Relaxed crystal structures

HgCdTeSe (R3m), relaxed in r2SCAN+rVV10:
{"group": "R3m", "cell": {"a": 4.474, "c": 21.856}, "sites": [["Hg", "3a", 0, 0, 0], ["Cd", "3a", 0, 0, 0.4892], ["Te", "3a", 0, 0, 0.6189], ["Se", "3a", 0, 0, 0.122]]}

Hg4Cd6SnSe12 (P-42m), relaxed in r2SCAN+rVV10:
{"group": "P-42m", "cell": {"a": 6.088, "c": 17.8}, "sites": [["Sn", "1a", 0, 0, 0], ["Hg", "4m", 0, 0.5, 0.1545], ["Cd", "2g", 0, 0, 0.3271], ["Cd", "2h", 0.5, 0.5, 0.329], ["Cd", "2f", 0.5, 0, 0.5], ["Se", "4n", 0.2631, 0.2631, 0.0661], ["Se", "4n", 0.2513, 0.2513, 0.7575], ["Se", "4n", 0.2492, 0.2492, 0.414]]}

Mg2Cd3Se5 (Cmc21), relaxed in r2SCAN+rVV10:
{"group": "Cmc2_1", "cell": {"a": 21.35, "b": 7.39, "c": 6.953}, "sites": [["Cd", "4a", 0, 0.3312, 0], ["Cd", "8b", 0.1994, 0.331, -0.001], ["Mg", "8b", 0.401, 0.3341, -0.0005], ["Se", "4a", 0, 0.3285, 0.3817], ["Se", "8b", 0.1971, 0.3296, 0.3799], ["Se", "8b", 0.4003, 0.3418, 0.3683]]}
